Relaxed structures: P21/m MoTe2(001) on P-6m2 TaN(10-10)

6 cells of MoTe2(001) on 15 of TaN(10-10), with [130] along [1 -2 1 12]; the film is strained by −1.5% and −3.2% in the plane and +3.8% along its normal. The learned potential PET-MAD placed the film on the substrate, for up to three pairs of terminations. DFT then relaxed up to 6 Å on each side of the interface, with the rest of the substrate held and the rest of the film rigid, and the same atoms of each slab alone.

The interface (24 Mo, 75 N, 75 Ta and 48 Te atoms), relaxed in r2SCAN+rVV10:
222
Lattice="-11.5231 -2.9305 0 -2.8808 -11.722 0 0 0 38.4" pbc="T T F"
Ta -11.523 -11.72 6.65
Ta -8.642 -11.72 6.65
Ta -5.761 -11.72 6.65
Ta -2.88 -11.72 6.65
Ta -11.523 -8.79 6.65
Ta -8.642 -8.79 6.65
Ta -5.761 -8.79 6.65
Ta -2.88 -8.79 6.65
Ta -11.523 -5.859 6.65
Ta -8.642 -5.859 6.65
Ta -5.761 -5.859 6.65
Ta -2.88 -5.859 6.65
Ta -8.642 -2.929 6.65
Ta -5.761 -2.929 6.65
Ta -2.88 -2.929 6.65
N -12.965 -13.186 7.484
N -10.084 -13.186 7.484
N -12.965 -10.255 7.484
N -10.084 -10.255 7.484
N -7.203 -10.255 7.484
N -4.322 -10.255 7.484
N -10.084 -7.325 7.484
N -7.203 -7.325 7.484
N -4.322 -7.325 7.484
N -10.084 -4.394 7.484
N -7.203 -4.394 7.484
N -4.322 -4.394 7.484
N -1.442 -4.394 7.484
N -4.322 -1.464 7.484
N -1.442 -1.464 7.484
Ta -11.521 -13.187 9.168
Ta -11.521 -10.257 9.168
Ta -8.64 -10.257 9.168
Ta -5.76 -10.257 9.168
Ta -2.879 -10.257 9.168
Ta -11.521 -7.326 9.168
Ta -8.64 -7.326 9.168
Ta -5.76 -7.326 9.168
Ta -2.879 -7.326 9.168
Ta -11.521 -4.396 9.168
Ta -8.64 -4.396 9.168
Ta -5.76 -4.396 9.168
Ta -2.879 -4.396 9.168
Ta -5.76 -1.465 9.168
Ta -2.879 -1.465 9.168
N -12.966 -11.723 10.019
N -10.085 -11.723 10.019
N -7.205 -11.723 10.019
N -4.324 -11.723 10.019
N -10.085 -8.793 10.019
N -7.205 -8.793 10.019
N -4.324 -8.793 10.019
N -10.085 -5.862 10.019
N -7.205 -5.862 10.019
N -4.324 -5.862 10.019
N -1.443 -5.862 10.019
N -10.085 -2.932 10.019
N -7.205 -2.932 10.019
N -4.324 -2.932 10.019
N -1.443 -2.932 10.019
Ta -11.523 -11.722 11.702
Ta -8.642 -11.722 11.702
Ta -5.761 -11.722 11.702
Ta -11.523 -8.791 11.702
Ta -8.642 -8.791 11.702
Ta -5.761 -8.791 11.702
Ta -2.881 -8.792 11.702
Ta -11.523 -5.861 11.702
Ta -8.642 -5.861 11.702
Ta -5.761 -5.861 11.702
Ta -2.881 -5.861 11.702
Ta -8.642 -2.93 11.702
Ta -5.761 -2.93 11.702
Ta -2.881 -2.93 11.702
Ta 0 0 11.702
N -12.963 -13.187 12.548
N -10.083 -13.187 12.548
N -12.963 -10.257 12.548
N -10.083 -10.257 12.548
N -7.202 -10.257 12.548
N -4.321 -10.257 12.548
N -10.083 -7.326 12.548
N -7.202 -7.326 12.548
N -4.321 -7.326 12.548
N -10.083 -4.396 12.548
N -7.202 -4.396 12.548
N -4.321 -4.396 12.548
N -1.44 -4.396 12.548
N -4.321 -1.465 12.548
N -1.44 -1.465 12.548
Ta -11.522 -10.258 14.249
Ta -2.881 -10.257 14.249
Ta -11.522 -7.325 14.247
Ta -8.642 -7.326 14.249
Ta -5.762 -7.328 14.249
Ta -2.881 -7.327 14.247
Ta -11.522 -4.394 14.25
Ta -5.762 -4.395 14.25
Ta -2.881 -4.395 14.247
Ta -2.881 -1.465 14.25
Ta -11.522 -13.187 14.253
Ta -8.643 -10.259 14.252
Ta -5.763 -10.258 14.251
Ta -8.642 -4.394 14.251
Ta -5.762 -1.465 14.253
N -12.963 -11.724 15.082
N -10.083 -11.722 15.089
N -7.203 -11.723 15.088
N -4.321 -11.723 15.083
N -10.082 -8.792 15.082
N -7.204 -8.793 15.085
N -4.323 -8.793 15.081
N -10.08 -5.859 15.082
N -7.202 -5.861 15.083
N -4.322 -5.861 15.08
N -1.44 -5.861 15.077
N -10.081 -2.929 15.086
N -7.201 -2.929 15.088
N -4.321 -2.93 15.084
N -1.44 -2.93 15.081
Ta -11.523 -11.726 16.838
Ta -5.763 -11.719 16.837
Ta -11.526 -8.793 16.825
Ta -8.641 -8.793 16.834
Ta -5.763 -8.79 16.841
Ta -2.884 -8.791 16.827
Ta -11.521 -5.861 16.837
Ta -8.643 -5.86 16.832
Ta -5.759 -5.86 16.829
Ta -2.88 -5.861 16.831
Ta -11.522 -2.934 16.834
Ta -8.641 -2.93 16.85
Ta -5.762 -2.927 16.84
Ta -2.878 -2.931 16.829
Ta -8.644 -11.721 16.852
N -12.966 -13.18 17.447
N -10.083 -13.187 17.449
N -12.972 -10.25 17.425
N -10.092 -10.252 17.449
N -7.207 -10.261 17.444
N -4.328 -10.26 17.435
N -10.082 -7.317 17.43
N -7.204 -7.331 17.441
N -4.324 -7.332 17.433
N -10.079 -4.392 17.442
N -7.193 -4.395 17.445
N -4.312 -4.404 17.434
N -1.437 -4.396 17.431
N -4.317 -1.472 17.447
N -1.433 -1.466 17.438
Te -5.148 -3.424 20.544
Te -2.724 -0.978 20.55
Te -12.284 -10.802 20.587
Te -3.174 -10.286 20.571
Te -9.905 -8.36 20.581
Te -7.541 -5.893 20.559
Te -8.986 -11.701 21.106
Te -6.574 -9.253 21.113
Te -4.175 -6.823 21.12
Te -10.922 -4.886 21.113
Te -1.786 -4.393 21.12
Te -8.521 -2.436 21.106
Mo -3.956 -11.94 22.538
Mo -8.271 -7.543 22.55
Mo -5.883 -5.094 22.52
Mo -3.483 -2.651 22.515
Mo -13.068 -12.438 22.564
Mo -10.664 -9.994 22.57
Mo -6.714 -11.557 22.733
Mo -4.304 -9.123 22.742
Mo -11.035 -7.181 22.745
Mo -1.903 -6.691 22.748
Mo -8.646 -4.733 22.736
Mo -6.245 -2.28 22.728
Te -5.99 -7.392 24.135
Te -3.601 -4.953 24.119
Te -1.207 -2.521 24.128
Te -10.794 -12.291 24.164
Te -8.386 -9.84 24.157
Te -10.325 -3.015 24.15
Te -5.068 -10.778 24.716
Te -11.796 -8.822 24.734
Te -2.671 -8.333 24.731
Te -9.395 -6.383 24.722
Te -6.991 -3.944 24.705
Te -4.587 -1.502 24.702
Te -12.307 -13.202 27.811
Te -9.906 -10.759 27.811
Te -7.505 -8.317 27.811
Te -5.105 -5.875 27.811
Te -2.704 -3.433 27.811
Te -0.303 -0.991 27.811
Te -6.537 -11.748 28.371
Te -4.137 -9.306 28.371
Te -10.858 -7.352 28.371
Te -1.736 -6.864 28.371
Te -8.458 -4.91 28.371
Te -6.057 -2.468 28.371
Mo -13.979 -13.966 29.792
Mo -11.578 -11.524 29.792
Mo -9.177 -9.082 29.792
Mo -6.777 -6.639 29.792
Mo -4.376 -4.197 29.792
Mo -1.975 -1.755 29.792
Mo -8.811 -11.905 29.991
Mo -6.41 -9.463 29.991
Mo -4.01 -7.021 29.991
Mo -10.732 -5.067 29.991
Mo -1.609 -4.578 29.991
Mo -8.331 -2.625 29.991
Te -4.729 -11.193 31.431
Te -11.451 -9.24 31.431
Te -2.328 -8.751 31.431
Te -9.05 -6.798 31.431
Te -6.649 -4.355 31.431
Te -4.249 -1.913 31.431
Te -10.478 -12.671 31.968
Te -8.077 -10.228 31.968
Te -5.677 -7.786 31.968
Te -3.276 -5.344 31.968
Te -9.998 -3.391 31.968
Te -0.876 -2.902 31.968

The strained slab of P21/m MoTe2(001) alone (24 Mo and 48 Te atoms), relaxed in r2SCAN+rVV10:
72
Lattice="-11.5231 -2.9305 0 -2.8808 -11.722 0 0 0 25.6" pbc="T T F"
Te -12.327 -10.765 7.097
Te -3.205 -10.277 7.097
Te -9.927 -8.323 7.097
Te -7.526 -5.881 7.097
Te -5.125 -3.439 7.098
Te -2.724 -0.996 7.097
Te -8.989 -11.71 7.678
Te -6.589 -9.268 7.677
Te -4.189 -6.825 7.677
Te -10.91 -4.872 7.677
Te -1.787 -4.383 7.677
Te -8.509 -2.43 7.678
Mo -13.08 -12.425 9.069
Mo -3.957 -11.937 9.069
Mo -10.679 -9.983 9.069
Mo -8.278 -7.541 9.069
Mo -5.878 -5.099 9.069
Mo -3.476 -2.656 9.069
Mo -6.713 -11.573 9.284
Mo -4.312 -9.13 9.283
Mo -11.034 -7.176 9.283
Mo -1.912 -6.688 9.283
Mo -8.633 -4.734 9.284
Mo -6.233 -2.292 9.284
Te -10.805 -12.285 10.668
Te -8.405 -9.843 10.668
Te -6.004 -7.401 10.669
Te -3.603 -4.959 10.669
Te -10.324 -3.005 10.669
Te -1.202 -2.517 10.669
Te -5.057 -10.798 11.259
Te -11.78 -8.844 11.258
Te -2.657 -8.356 11.259
Te -9.378 -6.402 11.259
Te -6.977 -3.96 11.259
Te -4.577 -1.518 11.26
Te -11.593 -13.892 14.318
Te -9.192 -11.45 14.318
Te -6.792 -9.008 14.318
Te -4.391 -6.566 14.318
Te -11.113 -4.612 14.318
Te -1.99 -4.124 14.318
Te -5.824 -12.438 14.878
Te -12.546 -10.485 14.878
Te -3.423 -9.996 14.878
Te -10.145 -8.043 14.878
Te -7.744 -5.601 14.878
Te -5.344 -3.158 14.878
Mo -10.864 -12.214 16.299
Mo -8.464 -9.772 16.299
Mo -6.063 -7.33 16.299
Mo -3.663 -4.888 16.299
Mo -10.384 -2.934 16.299
Mo -1.262 -2.446 16.299
Mo -8.097 -12.595 16.498
Mo -5.697 -10.153 16.498
Mo -12.418 -8.2 16.498
Mo -3.296 -7.711 16.498
Mo -10.018 -5.758 16.498
Mo -7.617 -3.315 16.498
Te -13.138 -12.372 17.938
Te -4.015 -11.884 17.938
Te -10.737 -9.93 17.938
Te -8.337 -7.488 17.938
Te -5.936 -5.046 17.938
Te -3.535 -2.604 17.938
Te -9.764 -13.361 18.476
Te -7.364 -10.919 18.476
Te -4.963 -8.477 18.476
Te -11.685 -6.523 18.476
Te -2.563 -6.035 18.476
Te -9.284 -4.081 18.476

The interface (24 Mo, 75 N, 75 Ta and 48 Te atoms), relaxed in r2SCAN+rVV10:
222
Lattice="-11.5231 -2.9305 0 -2.8808 -11.722 0 0 0 38.4" pbc="T T F"
Ta -11.523 -11.72 6.648
Ta -8.642 -11.72 6.648
Ta -5.761 -11.72 6.648
Ta -2.88 -11.72 6.648
Ta -11.523 -8.79 6.648
Ta -8.642 -8.79 6.648
Ta -5.761 -8.79 6.648
Ta -2.88 -8.79 6.648
Ta -11.523 -5.859 6.648
Ta -8.642 -5.859 6.648
Ta -5.761 -5.859 6.648
Ta -2.88 -5.859 6.648
Ta -8.642 -2.929 6.648
Ta -5.761 -2.929 6.648
Ta -2.88 -2.929 6.648
N -12.965 -13.186 7.482
N -10.084 -13.186 7.482
N -12.965 -10.255 7.482
N -10.084 -10.255 7.482
N -7.203 -10.255 7.482
N -4.322 -10.255 7.482
N -10.084 -7.325 7.482
N -7.203 -7.325 7.482
N -4.322 -7.325 7.482
N -10.084 -4.394 7.482
N -7.203 -4.394 7.482
N -4.322 -4.394 7.482
N -1.442 -4.394 7.482
N -4.322 -1.464 7.482
N -1.442 -1.464 7.482
Ta -11.521 -13.187 9.166
Ta -11.521 -10.257 9.166
Ta -8.64 -10.257 9.166
Ta -5.76 -10.257 9.166
Ta -2.879 -10.257 9.166
Ta -11.521 -7.326 9.166
Ta -8.64 -7.326 9.166
Ta -5.76 -7.326 9.166
Ta -2.879 -7.326 9.166
Ta -11.521 -4.396 9.166
Ta -8.64 -4.396 9.166
Ta -5.76 -4.396 9.166
Ta -2.879 -4.396 9.166
Ta -5.76 -1.465 9.166
Ta -2.879 -1.465 9.166
N -12.966 -11.723 10.017
N -10.085 -11.723 10.017
N -7.205 -11.723 10.017
N -4.324 -11.723 10.017
N -10.085 -8.793 10.017
N -7.205 -8.793 10.017
N -4.324 -8.793 10.017
N -10.085 -5.862 10.017
N -7.205 -5.862 10.017
N -4.324 -5.862 10.017
N -1.443 -5.862 10.017
N -10.085 -2.932 10.017
N -7.205 -2.932 10.017
N -4.324 -2.932 10.017
N -1.443 -2.932 10.017
Ta -11.523 -11.722 11.7
Ta -8.642 -11.722 11.7
Ta -5.761 -11.722 11.7
Ta -11.523 -8.791 11.7
Ta -8.642 -8.791 11.7
Ta -5.761 -8.791 11.7
Ta -2.881 -8.792 11.7
Ta -11.523 -5.861 11.7
Ta -8.642 -5.861 11.7
Ta -5.761 -5.861 11.7
Ta -2.881 -5.861 11.7
Ta -8.642 -2.93 11.7
Ta -5.761 -2.93 11.7
Ta -2.881 -2.93 11.7
Ta 0 0 11.7
N -12.963 -13.187 12.546
N -10.083 -13.187 12.546
N -12.963 -10.257 12.546
N -10.083 -10.257 12.546
N -7.202 -10.257 12.546
N -4.321 -10.257 12.546
N -10.083 -7.326 12.546
N -7.202 -7.326 12.546
N -4.321 -7.326 12.546
N -10.083 -4.396 12.546
N -7.202 -4.396 12.546
N -4.321 -4.396 12.546
N -1.44 -4.396 12.546
N -4.321 -1.465 12.546
N -1.44 -1.465 12.546
Ta -11.523 -13.187 14.246
Ta -11.523 -10.255 14.25
Ta -8.643 -10.256 14.246
Ta -5.761 -10.255 14.244
Ta -2.88 -10.255 14.247
Ta -8.643 -7.327 14.25
Ta -5.761 -7.326 14.246
Ta -2.88 -7.325 14.249
Ta -11.523 -4.397 14.247
Ta -8.643 -4.398 14.248
Ta -5.762 -4.397 14.247
Ta -2.88 -4.396 14.247
Ta -5.762 -1.466 14.244
Ta -2.88 -1.466 14.245
Ta -11.523 -7.327 14.251
N -12.961 -11.721 15.083
N -10.083 -11.721 15.079
N -7.202 -11.722 15.074
N -4.319 -11.722 15.078
N -10.082 -8.791 15.086
N -7.202 -8.79 15.079
N -4.319 -8.79 15.079
N -10.084 -5.862 15.085
N -7.203 -5.862 15.082
N -4.321 -5.861 15.08
N -1.439 -5.86 15.086
N -10.083 -2.931 15.08
N -7.204 -2.933 15.078
N -4.321 -2.932 15.077
N -1.44 -2.931 15.081
Ta -11.524 -11.72 16.831
Ta -8.64 -11.72 16.82
Ta -5.761 -11.723 16.828
Ta -11.521 -8.793 16.85
Ta -8.642 -8.787 16.834
Ta -5.758 -8.792 16.824
Ta -2.878 -8.793 16.84
Ta -11.523 -5.865 16.837
Ta -8.643 -5.861 16.845
Ta -5.762 -5.858 16.831
Ta -2.879 -5.864 16.835
Ta -8.641 -2.931 16.827
Ta -5.763 -2.931 16.832
Ta -2.884 -2.931 16.826
Ta -0.003 -0.001 16.827
N -12.96 -13.184 17.439
N -10.082 -13.197 17.424
N -12.958 -10.253 17.442
N -10.073 -10.263 17.447
N -7.192 -10.262 17.42
N -4.317 -10.251 17.431
N -10.082 -7.328 17.445
N -7.2 -7.333 17.443
N -4.315 -7.322 17.433
N -10.091 -4.398 17.44
N -7.206 -4.399 17.436
N -4.33 -4.393 17.435
N -1.446 -4.39 17.445
N -4.324 -1.464 17.426
N -1.448 -1.456 17.433
Te -5.508 -7.411 20.544
Te -3.078 -4.99 20.526
Te -9.787 -2.995 20.541
Te -0.655 -2.535 20.525
Te -10.302 -12.256 20.559
Te -7.921 -9.821 20.561
Te -4.509 -10.861 21.093
Te -11.219 -8.912 21.098
Te -2.106 -8.428 21.096
Te -8.809 -6.461 21.096
Te -6.411 -4.012 21.092
Te -4.022 -1.571 21.091
Mo -11.931 -13.071 22.53
Mo -9.535 -10.628 22.544
Mo -7.134 -8.188 22.535
Mo -4.731 -5.752 22.509
Mo -11.447 -3.793 22.502
Mo -2.326 -3.309 22.49
Mo -6.776 -10.999 22.726
Mo -4.376 -8.561 22.723
Mo -11.09 -6.605 22.717
Mo -1.974 -6.121 22.718
Mo -8.688 -4.159 22.721
Mo -6.292 -1.718 22.725
Te -11.816 -10.771 24.128
Te -2.689 -10.29 24.115
Te -9.412 -8.325 24.129
Te -7.004 -5.886 24.119
Te -4.599 -3.45 24.104
Te -2.202 -1.012 24.101
Te -8.409 -11.797 24.713
Te -6.012 -9.352 24.71
Te -3.62 -6.901 24.698
Te -10.344 -4.944 24.693
Te -1.226 -4.452 24.687
Te -7.933 -2.511 24.707
Te -12.974 -12.029 27.818
Te -3.852 -11.541 27.818
Te -10.574 -9.587 27.818
Te -8.173 -7.145 27.818
Te -5.772 -4.703 27.818
Te -3.372 -2.261 27.818
Te -9.625 -12.995 28.372
Te -7.224 -10.552 28.372
Te -4.824 -8.11 28.372
Te -11.545 -6.157 28.372
Te -2.423 -5.668 28.372
Te -9.145 -3.715 28.372
Mo -13.709 -13.705 29.799
Mo -11.308 -11.263 29.799
Mo -8.907 -8.821 29.799
Mo -6.507 -6.379 29.799
Mo -4.106 -3.937 29.799
Mo -1.705 -1.495 29.799
Mo -7.348 -12.831 29.994
Mo -4.948 -10.389 29.994
Mo -11.669 -8.435 29.994
Mo -2.547 -7.947 29.994
Mo -9.269 -5.993 29.994
Mo -6.868 -3.551 29.994
Te -11.426 -13.544 31.437
Te -9.026 -11.101 31.437
Te -6.625 -8.659 31.437
Te -4.224 -6.217 31.437
Te -10.946 -4.264 31.437
Te -1.824 -3.775 31.437
Te -5.678 -12.065 31.971
Te -12.399 -10.112 31.971
Te -3.277 -9.623 31.971
Te -9.999 -7.67 31.971
Te -7.598 -5.228 31.971
Te -5.198 -2.785 31.971

The strained slab of P21/m MoTe2(001) alone (24 Mo and 48 Te atoms), relaxed in r2SCAN+rVV10:
72
Lattice="-11.5231 -2.9305 0 -2.8808 -11.722 0 0 0 25.6" pbc="T T F"
Te -10.287 -12.297 7.096
Te -7.887 -9.855 7.096
Te -5.486 -7.413 7.096
Te -3.086 -4.971 7.096
Te -9.808 -3.017 7.096
Te -0.685 -2.529 7.096
Te -4.495 -10.873 7.673
Te -11.217 -8.92 7.674
Te -2.094 -8.431 7.674
Te -8.816 -6.478 7.674
Te -6.416 -4.036 7.673
Te -4.015 -1.594 7.673
Mo -11.928 -13.087 9.072
Mo -9.527 -10.645 9.072
Mo -7.126 -8.203 9.072
Mo -4.726 -5.761 9.072
Mo -11.448 -3.807 9.072
Mo -2.325 -3.318 9.073
Mo -6.773 -11.01 9.274
Mo -4.372 -8.568 9.275
Mo -11.095 -6.614 9.275
Mo -1.972 -6.125 9.275
Mo -8.694 -4.172 9.275
Mo -6.293 -1.73 9.274
Te -11.805 -10.781 10.671
Te -2.683 -10.293 10.671
Te -9.405 -8.34 10.671
Te -7.005 -5.898 10.671
Te -4.604 -3.455 10.671
Te -2.203 -1.013 10.671
Te -8.409 -11.805 11.254
Te -6.008 -9.363 11.254
Te -3.608 -6.921 11.254
Te -10.33 -4.967 11.254
Te -1.207 -4.479 11.254
Te -7.929 -2.525 11.254
Te -12.562 -12.449 14.327
Te -10.161 -10.007 14.327
Te -7.76 -7.565 14.327
Te -5.36 -5.123 14.327
Te -2.959 -2.681 14.327
Te -0.558 -0.239 14.327
Te -6.812 -10.973 14.881
Te -4.411 -8.53 14.881
Te -11.133 -6.577 14.881
Te -2.011 -6.088 14.881
Te -8.732 -4.135 14.881
Te -6.332 -1.693 14.881
Mo -13.296 -14.126 16.308
Mo -10.895 -11.684 16.308
Mo -8.495 -9.241 16.308
Mo -6.094 -6.799 16.308
Mo -3.693 -4.357 16.308
Mo -1.293 -1.915 16.308
Mo -4.535 -10.809 16.502
Mo -11.257 -8.855 16.502
Mo -2.135 -8.367 16.502
Mo -8.856 -6.413 16.502
Mo -6.456 -3.971 16.502
Mo -4.055 -1.529 16.502
Te -8.613 -11.522 17.946
Te -6.213 -9.08 17.946
Te -3.812 -6.638 17.946
Te -10.534 -4.684 17.946
Te -1.411 -4.195 17.946
Te -8.133 -2.242 17.946
Te -11.987 -10.532 18.48
Te -2.865 -10.043 18.48
Te -9.586 -8.09 18.48
Te -7.186 -5.648 18.48
Te -4.785 -3.206 18.48
Te -2.385 -0.763 18.48
